Relaxed structures from a DFT study of these cases:
- trimethylaluminium adsorbed on bare Cu(111)
- the reaction AlMe3 → AlMe2* + Me* (AlMe3 = trimethylaluminium) on bare Cu(111)
- the reaction AlMe3 → C3H8Al* + H* (by C-H scission; AlMe3 = trimethylaluminium) on bare Cu(111)

They can include metastable forms and reference structures, such as a clean host or a free molecule. Learned potentials proposed many of the starting structures, and made any amorphous part.

A slab (AlC3Cu64H9), relaxed in r2SCAN+rVV10 with the first 32 atoms held:
77
Lattice="10.07 0 0 -5.035 8.7209 0 0 0 25" pbc="T T F"
Cu 0 1.454 6
Cu 2.518 1.454 6
Cu 5.035 1.454 6
Cu 7.552 1.454 6
Cu -1.259 3.634 6
Cu 1.259 3.634 6
Cu 3.776 3.634 6
Cu 6.294 3.634 6
Cu -2.518 5.814 6
Cu 0 5.814 6
Cu 2.518 5.814 6
Cu 5.035 5.814 6
Cu -3.776 7.994 6
Cu -1.259 7.994 6
Cu 1.259 7.994 6
Cu 3.776 7.994 6
Cu 1.259 0.727 8.056
Cu 3.776 0.727 8.056
Cu 6.294 0.727 8.056
Cu 8.811 0.727 8.056
Cu 0 2.907 8.056
Cu 2.518 2.907 8.056
Cu 5.035 2.907 8.056
Cu 7.552 2.907 8.056
Cu -1.259 5.087 8.056
Cu 1.259 5.087 8.056
Cu 3.776 5.087 8.056
Cu 6.294 5.087 8.056
Cu -2.518 7.267 8.056
Cu 0 7.267 8.056
Cu 2.518 7.267 8.056
Cu 5.035 7.267 8.056
Cu 2.506 0.002 10.089
Cu 5.027 0.004 10.098
Cu 7.548 0.002 10.089
Cu 10.062 0.006 10.095
Cu 1.252 2.191 10.107
Cu 3.768 2.185 10.098
Cu 6.287 2.186 10.098
Cu 8.802 2.191 10.107
Cu -0.008 4.365 10.13
Cu 2.505 4.361 10.107
Cu 5.027 4.37 10.089
Cu 7.549 4.361 10.107
Cu -1.261 6.543 10.106
Cu 1.245 6.543 10.107
Cu 3.768 6.545 10.095
Cu 6.286 6.545 10.095
Cu -0.01 1.444 12.123
Cu 2.515 1.45 12.12
Cu 7.536 1.45 12.12
Cu 5.025 1.459 12.138
Cu 3.778 3.638 12.12
Cu 6.272 3.638 12.12
Cu -2.541 5.827 12.123
Cu 2.521 5.827 12.124
Cu 5.025 5.821 12.134
Cu -3.787 8 12.133
Cu -1.273 8.011 12.12
Cu 1.253 8.011 12.12
Cu 3.768 7.999 12.133
Cu -1.272 3.638 12.185
Cu 1.252 3.638 12.185
Cu -0.01 5.823 12.185
Al -0.008 4.366 14.413
H 1.711 2.331 14.729
H 8.31 2.357 14.724
H 2.609 3.86 14.729
H 7.445 3.904 14.74
H -0.875 6.882 14.736
H 0.897 6.869 14.737
C -1.674 3.418 14.973
C 1.648 3.396 14.968
C 0.007 6.282 14.976
H -1.561 3.468 16.07
H 1.54 3.459 16.064
H 0.004 6.158 16.073

A slab (AlC3Cu64H9), relaxed in r2SCAN+rVV10 with the first 32 atoms held:
77
Lattice="10.07 0 0 -5.035 8.7209 0 0 0 25" pbc="T T F"
Cu 0 1.454 6
Cu 2.518 1.454 6
Cu 5.035 1.454 6
Cu 7.552 1.454 6
Cu -1.259 3.634 6
Cu 1.259 3.634 6
Cu 3.776 3.634 6
Cu 6.294 3.634 6
Cu -2.518 5.814 6
Cu 0 5.814 6
Cu 2.518 5.814 6
Cu 5.035 5.814 6
Cu -3.776 7.994 6
Cu -1.259 7.994 6
Cu 1.259 7.994 6
Cu 3.776 7.994 6
Cu 1.259 0.727 8.056
Cu 3.776 0.727 8.056
Cu 6.294 0.727 8.056
Cu 8.811 0.727 8.056
Cu 0 2.907 8.056
Cu 2.518 2.907 8.056
Cu 5.035 2.907 8.056
Cu 7.552 2.907 8.056
Cu -1.259 5.087 8.056
Cu 1.259 5.087 8.056
Cu 3.776 5.087 8.056
Cu 6.294 5.087 8.056
Cu -2.518 7.267 8.056
Cu 0 7.267 8.056
Cu 2.518 7.267 8.056
Cu 5.035 7.267 8.056
Cu 7.543 0.01 10.086
Cu 10.064 0.005 10.091
Cu 1.251 2.185 10.089
Cu 3.766 2.183 10.099
Cu 6.287 2.184 10.093
Cu 8.807 2.184 10.097
Cu -0.013 4.365 10.087
Cu 2.51 4.363 10.097
Cu 5.03 4.363 10.091
Cu 7.547 4.365 10.093
Cu 1.25 6.546 10.095
Cu 3.77 6.547 10.096
Cu -1.267 6.567 10.135
Cu 6.286 6.55 10.101
Cu -2.504 8.713 10.138
Cu -0.027 8.715 10.136
Cu -0.014 1.463 12.133
Cu 2.492 1.474 12.133
Cu 5.037 1.483 12.115
Cu 7.547 1.461 12.13
Cu -1.268 3.636 12.13
Cu 1.245 3.645 12.123
Cu 3.767 3.649 12.123
Cu 6.284 3.639 12.136
Cu -2.543 5.797 12.116
Cu 0.006 5.798 12.107
Cu 2.514 5.816 12.135
Cu 5.018 5.815 12.123
Cu -3.804 8.007 12.139
Cu 1.277 7.998 12.107
Cu 3.76 8.001 12.122
Cu -1.265 7.996 12.367
Al 2.42 0.075 14.344
H -0.582 6.671 14.413
C -0.788 7.741 14.5
H 0.156 8.287 14.566
H 3.644 2.353 14.848
H 6.002 6.644 14.833
H 5.023 8.101 15
H 1.902 2.535 15.052
C 2.737 1.841 15.18
C -4.046 7.689 15.152
H -1.216 7.811 15.523
H -3.858 7.696 16.236
H 2.841 1.657 16.258

A slab (AlC3Cu64H9), relaxed in r2SCAN+rVV10 with the first 32 atoms held:
77
Lattice="10.07 0 0 -5.035 8.7209 0 0 0 25" pbc="T T F"
Cu 0 1.454 6
Cu 2.518 1.454 6
Cu 5.035 1.454 6
Cu 7.552 1.454 6
Cu -1.259 3.634 6
Cu 1.259 3.634 6
Cu 3.776 3.634 6
Cu 6.294 3.634 6
Cu -2.518 5.814 6
Cu 0 5.814 6
Cu 2.518 5.814 6
Cu 5.035 5.814 6
Cu -3.776 7.994 6
Cu -1.259 7.994 6
Cu 1.259 7.994 6
Cu 3.776 7.994 6
Cu 1.259 0.727 8.056
Cu 3.776 0.727 8.056
Cu 6.294 0.727 8.056
Cu 8.811 0.727 8.056
Cu 0 2.907 8.056
Cu 2.518 2.907 8.056
Cu 5.035 2.907 8.056
Cu 7.552 2.907 8.056
Cu -1.259 5.087 8.056
Cu 1.259 5.087 8.056
Cu 3.776 5.087 8.056
Cu 6.294 5.087 8.056
Cu -2.518 7.267 8.056
Cu 0 7.267 8.056
Cu 2.518 7.267 8.056
Cu 5.035 7.267 8.056
Cu 2.509 0.003 10.093
Cu 5.031 0.003 10.099
Cu 7.545 0.004 10.09
Cu 10.059 0.003 10.096
Cu -1.261 2.184 10.086
Cu 1.249 2.186 10.093
Cu 3.765 2.183 10.091
Cu 6.286 2.183 10.097
Cu -0.007 4.388 10.135
Cu 2.51 4.37 10.1
Cu 5.026 4.367 10.097
Cu 7.546 4.366 10.094
Cu -1.247 6.535 10.136
Cu 1.23 6.533 10.137
Cu 3.768 6.546 10.09
Cu -3.782 6.551 10.087
Cu -0.01 1.456 12.13
Cu 2.507 1.46 12.136
Cu 5.024 1.469 12.122
Cu 7.547 1.465 12.123
Cu -1.284 3.618 12.106
Cu 1.263 3.618 12.116
Cu 3.774 3.635 12.122
Cu 6.278 3.637 12.135
Cu -2.554 5.818 12.107
Cu 2.527 5.828 12.135
Cu 5.032 5.821 12.121
Cu -3.79 8.002 12.131
Cu -1.281 8.025 12.116
Cu 1.263 8.012 12.133
Cu 3.771 8.003 12.135
Cu -0.015 5.818 12.369
Al 1.345 6.609 14.34
H -0.556 4.452 14.507
C -0.48 5.542 14.501
H -1.483 5.975 14.476
H 2.76 4.433 14.837
H 5.183 0.181 14.864
H 6.931 0.347 15.029
H 3.755 5.878 15.029
C 2.746 5.477 15.162
C 1.058 8.381 15.176
H -0.135 5.779 15.53
H 2.54 5.48 16.242
H 0.978 8.2 16.257

A slab (AlC3Cu64H9), relaxed in r2SCAN+rVV10 with the first 32 atoms held:
77
Lattice="10.07 0 0 -5.035 8.7209 0 0 0 25" pbc="T T F"
Cu 0 1.454 6
Cu 2.518 1.454 6
Cu 5.035 1.454 6
Cu 7.552 1.454 6
Cu -1.259 3.634 6
Cu 1.259 3.634 6
Cu 3.776 3.634 6
Cu 6.294 3.634 6
Cu -2.518 5.814 6
Cu 0 5.814 6
Cu 2.518 5.814 6
Cu 5.035 5.814 6
Cu -3.776 7.994 6
Cu -1.259 7.994 6
Cu 1.259 7.994 6
Cu 3.776 7.994 6
Cu 1.259 0.727 8.056
Cu 3.776 0.727 8.056
Cu 6.294 0.727 8.056
Cu 8.811 0.727 8.056
Cu 0 2.907 8.056
Cu 2.518 2.907 8.056
Cu 5.035 2.907 8.056
Cu 7.552 2.907 8.056
Cu -1.259 5.087 8.056
Cu 1.259 5.087 8.056
Cu 3.776 5.087 8.056
Cu 6.294 5.087 8.056
Cu -2.518 7.267 8.056
Cu 0 7.267 8.056
Cu 2.518 7.267 8.056
Cu 5.035 7.267 8.056
Cu 2.51 0.005 10.095
Cu 5.036 0 10.115
Cu 7.535 0 10.115
Cu 10.061 0.005 10.093
Cu 1.251 2.186 10.095
Cu 3.764 2.182 10.088
Cu 6.285 2.184 10.096
Cu 8.807 2.182 10.088
Cu -0.009 4.369 10.1
Cu 2.51 4.37 10.103
Cu 5.026 4.365 10.098
Cu 7.546 4.365 10.098
Cu -1.264 6.542 10.102
Cu 3.764 6.541 10.105
Cu 6.286 6.549 10.09
Cu 1.252 6.552 10.131
Cu -0.009 1.459 12.132
Cu 2.506 1.46 12.132
Cu 5.018 1.474 12.116
Cu 7.548 1.474 12.115
Cu -1.275 3.631 12.121
Cu 1.248 3.627 12.126
Cu 3.772 3.631 12.12
Cu 6.284 3.641 12.137
Cu -2.538 5.818 12.121
Cu 5.036 5.817 12.12
Cu -3.786 8.001 12.133
Cu -1.285 8.004 12.121
Cu 3.784 8.005 12.12
Cu -0.015 5.813 12.163
Cu 2.51 5.813 12.175
Cu 1.248 8.002 12.227
Al 1.236 6.506 14.402
H 7.079 0.4 14.574
H 5.311 0.291 14.706
H 3.864 6.113 14.733
H -0.466 4.522 14.85
H 3.013 4.56 14.799
H -1.361 6.047 14.776
C 1.212 8.467 14.847
C 2.922 5.63 15.005
C -0.406 5.594 15.054
H 1.312 8.311 15.938
H -0.315 5.701 16.147
H 2.827 5.729 16.099

A slab (AlC3Cu64H9), relaxed in r2SCAN+rVV10 with the first 32 atoms held:
77
Lattice="10.07 0 0 -5.035 8.7209 0 0 0 25" pbc="T T F"
Cu 0 1.454 6
Cu 2.518 1.454 6
Cu 5.035 1.454 6
Cu 7.552 1.454 6
Cu -1.259 3.634 6
Cu 1.259 3.634 6
Cu 3.776 3.634 6
Cu 6.294 3.634 6
Cu -2.518 5.814 6
Cu 0 5.814 6
Cu 2.518 5.814 6
Cu 5.035 5.814 6
Cu -3.776 7.994 6
Cu -1.259 7.994 6
Cu 1.259 7.994 6
Cu 3.776 7.994 6
Cu 1.259 0.727 8.056
Cu 3.776 0.727 8.056
Cu 6.294 0.727 8.056
Cu 8.811 0.727 8.056
Cu 0 2.907 8.056
Cu 2.518 2.907 8.056
Cu 5.035 2.907 8.056
Cu 7.552 2.907 8.056
Cu -1.259 5.087 8.056
Cu 1.259 5.087 8.056
Cu 3.776 5.087 8.056
Cu 6.294 5.087 8.056
Cu -2.518 7.267 8.056
Cu 0 7.267 8.056
Cu 2.518 7.267 8.056
Cu 5.035 7.267 8.056
Cu -0.003 0.003 10.105
Cu 2.504 0.003 10.105
Cu 5.026 0.005 10.094
Cu 7.545 0.005 10.095
Cu 1.251 2.184 10.098
Cu 3.772 2.183 10.089
Cu 6.285 2.186 10.095
Cu 8.799 2.183 10.089
Cu -2.525 4.372 10.107
Cu -0.009 4.366 10.098
Cu 2.51 4.366 10.098
Cu 5.026 4.372 10.107
Cu -1.272 6.542 10.107
Cu 3.773 6.542 10.106
Cu 6.286 6.545 10.13
Cu 1.251 6.55 10.089
Cu -0.016 1.472 12.12
Cu 2.512 1.47 12.119
Cu 5.026 1.459 12.133
Cu 7.541 1.46 12.133
Cu -1.262 3.631 12.119
Cu 1.249 3.64 12.137
Cu 3.759 3.63 12.12
Cu 6.283 3.625 12.123
Cu 0.003 5.819 12.119
Cu 2.496 5.819 12.12
Cu -1.256 8.009 12.122
Cu 1.248 8.001 12.132
Cu 3.753 8.008 12.122
Cu -2.524 5.82 12.187
Cu 5.022 5.818 12.186
Cu -3.788 8.006 12.18
Al -3.781 6.552 14.407
H 2.063 0.367 14.737
H -1.969 4.579 14.693
H 3.685 5.954 14.71
H -1.152 6.151 14.743
H 0.293 0.301 14.763
H 4.65 4.468 14.762
C 4.663 5.541 14.973
C -2.091 5.633 14.953
C -3.831 8.461 14.989
H -2.223 5.663 16.049
H 4.752 5.641 16.068
H -3.807 8.332 16.084

A slab (AlC3Cu64H9), relaxed in r2SCAN+rVV10 with the first 32 atoms held:
77
Lattice="10.07 0 0 -5.035 8.7209 0 0 0 25" pbc="T T F"
Cu 0 1.454 6
Cu 2.518 1.454 6
Cu 5.035 1.454 6
Cu 7.552 1.454 6
Cu -1.259 3.634 6
Cu 1.259 3.634 6
Cu 3.776 3.634 6
Cu 6.294 3.634 6
Cu -2.518 5.814 6
Cu 0 5.814 6
Cu 2.518 5.814 6
Cu 5.035 5.814 6
Cu -3.776 7.994 6
Cu -1.259 7.994 6
Cu 1.259 7.994 6
Cu 3.776 7.994 6
Cu 1.259 0.727 8.056
Cu 3.776 0.727 8.056
Cu 6.294 0.727 8.056
Cu 8.811 0.727 8.056
Cu 0 2.907 8.056
Cu 2.518 2.907 8.056
Cu 5.035 2.907 8.056
Cu 7.552 2.907 8.056
Cu -1.259 5.087 8.056
Cu 1.259 5.087 8.056
Cu 3.776 5.087 8.056
Cu 6.294 5.087 8.056
Cu -2.518 7.267 8.056
Cu 0 7.267 8.056
Cu 2.518 7.267 8.056
Cu 5.035 7.267 8.056
Cu 2.509 0.005 10.1
Cu 5.026 0.006 10.099
Cu 7.545 0.005 10.1
Cu 10.062 0.004 10.1
Cu 1.251 2.182 10.097
Cu 3.768 2.184 10.1
Cu 6.285 2.184 10.102
Cu 8.803 2.185 10.104
Cu -0.01 4.365 10.102
Cu 2.511 4.368 10.103
Cu 5.027 4.366 10.101
Cu 7.545 4.365 10.105
Cu -1.269 6.547 10.098
Cu 1.254 6.546 10.103
Cu 3.767 6.545 10.107
Cu 6.285 6.547 10.1
Cu -0.008 1.457 12.139
Cu 2.508 1.459 12.139
Cu 5.024 1.459 12.141
Cu 7.542 1.459 12.139
Cu -1.27 3.638 12.145
Cu 1.249 3.632 12.123
Cu 3.77 3.635 12.133
Cu 6.281 3.638 12.139
Cu -2.53 5.825 12.136
Cu -0.012 5.825 12.122
Cu 5.028 5.82 12.139
Cu -3.786 8.001 12.14
Cu -1.269 8.003 12.138
Cu 1.247 8.005 12.135
Cu 3.767 8.004 12.138
Cu 2.508 5.821 12.152
H 2.571 4.615 14.638
H -0.924 3.563 14.745
H -1.213 5.295 14.707
H 1.941 6.254 14.706
C 2.226 5.396 15.331
C -1.002 4.456 15.384
H 3.087 5.691 15.935
H -1.876 4.313 16.024
Al 0.687 4.719 16.336
C 0.868 4.306 18.233
H 1.753 3.694 18.43
H 0.002 3.79 18.654
H 1.007 5.227 18.809

A slab (AlC3Cu64H9), relaxed in r2SCAN+rVV10 with the first 32 atoms held:
77
Lattice="10.07 0 0 -5.035 8.7209 0 0 0 25" pbc="T T F"
Cu 0 1.454 6
Cu 2.518 1.454 6
Cu 5.035 1.454 6
Cu 7.552 1.454 6
Cu -1.259 3.634 6
Cu 1.259 3.634 6
Cu 3.776 3.634 6
Cu 6.294 3.634 6
Cu -2.518 5.814 6
Cu 0 5.814 6
Cu 2.518 5.814 6
Cu 5.035 5.814 6
Cu -3.776 7.994 6
Cu -1.259 7.994 6
Cu 1.259 7.994 6
Cu 3.776 7.994 6
Cu 1.259 0.727 8.056
Cu 3.776 0.727 8.056
Cu 6.294 0.727 8.056
Cu 8.811 0.727 8.056
Cu 0 2.907 8.056
Cu 2.518 2.907 8.056
Cu 5.035 2.907 8.056
Cu 7.552 2.907 8.056
Cu -1.259 5.087 8.056
Cu 1.259 5.087 8.056
Cu 3.776 5.087 8.056
Cu 6.294 5.087 8.056
Cu -2.518 7.267 8.056
Cu 0 7.267 8.056
Cu 2.518 7.267 8.056
Cu 5.035 7.267 8.056
Cu 2.509 0.006 10.106
Cu 7.544 0.027 10.131
Cu 10.059 -0.001 10.093
Cu 1.257 2.195 10.105
Cu 3.767 2.186 10.089
Cu 6.286 2.184 10.105
Cu 8.802 2.185 10.102
Cu -0.02 4.351 10.144
Cu 2.508 4.367 10.064
Cu 5.045 4.352 10.128
Cu 7.544 4.363 10.101
Cu -1.26 6.542 10.098
Cu 1.255 6.541 10.088
Cu 3.763 6.54 10.09
Cu 6.278 6.543 10.099
Cu -0.006 8.719 10.098
Cu 0.017 1.441 12.1
Cu 4.994 1.442 12.107
Cu 3.754 3.63 12.127
Cu -0.008 5.83 12.144
Cu 2.501 5.813 12.135
Cu 5.017 5.824 12.14
Cu -2.53 5.854 12.105
Cu -3.79 8.001 12.141
Cu -1.269 7.998 12.141
Cu 1.248 7.991 12.134
Cu 3.765 7.995 12.131
Cu 2.513 1.458 12.156
Cu 7.543 1.466 12.202
Cu -1.278 3.637 12.195
Cu 1.27 3.647 12.171
Cu 6.288 3.633 12.196
C 7.524 2.924 13.855
H 7.534 1.912 14.29
H -1.677 3.443 14.288
H 6.64 3.422 14.284
Al 2.697 4.441 14.278
H 0.604 2.94 14.846
H 5.021 5.529 14.869
C 1.158 3.757 15.313
C 4.172 5.099 15.407
H 0.45 4.573 15.495
H 4.545 4.281 16.034
H 3.784 5.869 16.084
H 1.515 3.405 16.288

A slab (AlC3Cu64H9), relaxed in r2SCAN+rVV10 with the first 32 atoms held:
77
Lattice="10.07 0 0 -5.035 8.7209 0 0 0 25" pbc="T T F"
Cu 0 1.454 6
Cu 2.518 1.454 6
Cu 5.035 1.454 6
Cu 7.552 1.454 6
Cu -1.259 3.634 6
Cu 1.259 3.634 6
Cu 3.776 3.634 6
Cu 6.294 3.634 6
Cu -2.518 5.814 6
Cu 0 5.814 6
Cu 2.518 5.814 6
Cu 5.035 5.814 6
Cu -3.776 7.994 6
Cu -1.259 7.994 6
Cu 1.259 7.994 6
Cu 3.776 7.994 6
Cu 1.259 0.727 8.056
Cu 3.776 0.727 8.056
Cu 6.294 0.727 8.056
Cu 8.811 0.727 8.056
Cu 0 2.907 8.056
Cu 2.518 2.907 8.056
Cu 5.035 2.907 8.056
Cu 7.552 2.907 8.056
Cu -1.259 5.087 8.056
Cu 1.259 5.087 8.056
Cu 3.776 5.087 8.056
Cu 6.294 5.087 8.056
Cu -2.518 7.267 8.056
Cu 0 7.267 8.056
Cu 2.518 7.267 8.056
Cu 5.035 7.267 8.056
Cu 2.502 0 10.117
Cu 5.023 0 10.09
Cu 7.543 0.024 10.111
Cu 1.253 2.191 10.1
Cu 3.767 2.192 10.101
Cu 6.284 2.183 10.082
Cu 8.807 2.183 10.084
Cu -2.525 4.384 10.111
Cu -0.019 4.356 10.122
Cu 2.513 4.368 10.102
Cu 5.041 4.355 10.113
Cu -3.778 6.547 10.093
Cu -1.273 6.539 10.117
Cu 1.258 6.543 10.095
Cu 3.77 6.538 10.091
Cu -5.028 8.712 10.118
Cu 0.011 1.453 12.115
Cu 2.506 1.465 12.133
Cu 5.007 1.451 12.116
Cu 1.249 3.642 12.142
Cu 6.29 3.599 12.149
Cu -0.005 5.82 12.129
Cu 5.026 5.822 12.107
Cu -1.239 8.016 12.136
Cu 1.244 8.002 12.125
Cu 3.734 8.024 12.104
Cu 7.547 1.464 12.183
Cu -1.261 3.642 12.176
Cu 3.758 3.65 12.162
Cu 2.509 5.813 12.156
Cu -2.527 5.864 12.206
Cu -3.767 7.99 12.212
H 7.55 2.929 13.113
C 6.069 6.406 13.743
H -3.196 5.833 14.239
H -4.047 7.398 14.234
Al 4.332 5.508 14.451
H 3.131 7.799 14.833
H 5.442 3.19 14.944
H 2.008 6.475 15.129
H 3.698 3.094 15.17
C 3.052 6.784 15.238
C 4.568 3.745 15.297
H 3.254 6.847 16.315
H 4.691 3.9 16.377

A slab (AlC3Cu64H9), relaxed in r2SCAN+rVV10 with the first 32 atoms held:
77
Lattice="10.07 0 0 -5.035 8.7209 0 0 0 25" pbc="T T F"
Cu 0 1.454 6
Cu 2.518 1.454 6
Cu 5.035 1.454 6
Cu 7.553 1.454 6
Cu -1.259 3.634 6
Cu 1.259 3.634 6
Cu 3.776 3.634 6
Cu 6.294 3.634 6
Cu -2.517 5.814 6
Cu 0 5.814 6
Cu 2.517 5.814 6
Cu 5.035 5.814 6
Cu -3.776 7.994 6
Cu -1.259 7.994 6
Cu 1.259 7.994 6
Cu 3.776 7.994 6
Cu 1.259 0.727 8.056
Cu 3.776 0.727 8.056
Cu 6.294 0.727 8.056
Cu 8.811 0.727 8.056
Cu 0 2.907 8.056
Cu 2.517 2.907 8.056
Cu 5.035 2.907 8.056
Cu 7.552 2.907 8.056
Cu -1.259 5.087 8.056
Cu 1.259 5.087 8.056
Cu 3.776 5.087 8.056
Cu 6.294 5.087 8.056
Cu -2.518 7.267 8.056
Cu 0 7.267 8.056
Cu 2.518 7.267 8.056
Cu 5.035 7.267 8.056
Cu 2.509 0.026 10.136
Cu 5.028 0.004 10.089
Cu 7.543 0.005 10.097
Cu 10.063 0.004 10.092
Cu 1.272 2.172 10.137
Cu 3.749 2.175 10.136
Cu 6.282 2.185 10.095
Cu 8.804 2.188 10.087
Cu -0.01 4.362 10.088
Cu 2.51 4.364 10.094
Cu 5.028 4.363 10.092
Cu 7.546 4.365 10.088
Cu -1.268 6.549 10.096
Cu 1.25 6.547 10.098
Cu 3.769 6.545 10.097
Cu 6.288 6.545 10.092
Cu 5.044 1.449 12.13
Cu -0.038 1.453 12.106
Cu 7.549 1.461 12.125
Cu -1.272 3.642 12.128
Cu 6.289 3.646 12.119
Cu 1.24 3.665 12.106
Cu 3.775 3.665 12.115
Cu -2.529 5.815 12.119
Cu -0.007 5.812 12.126
Cu 2.507 5.827 12.135
Cu 5.024 5.82 12.136
Cu -3.805 7.98 12.112
Cu -1.248 7.99 12.134
Cu 1.253 7.998 12.135
Cu 3.759 7.996 12.134
Cu 2.501 1.463 12.374
Al 3.882 0.69 14.342
H 1.764 2.741 14.414
C 2.016 1.68 14.498
H 1.097 1.095 14.566
H 5.267 2.885 14.823
H -2.273 7.067 14.817
H 6.28 1.456 15.032
H -0.53 6.992 15.077
C 5.267 1.845 15.161
C -1.409 7.634 15.174
H 2.452 1.629 15.518
H 5.063 1.855 16.242
H -1.56 7.814 16.248
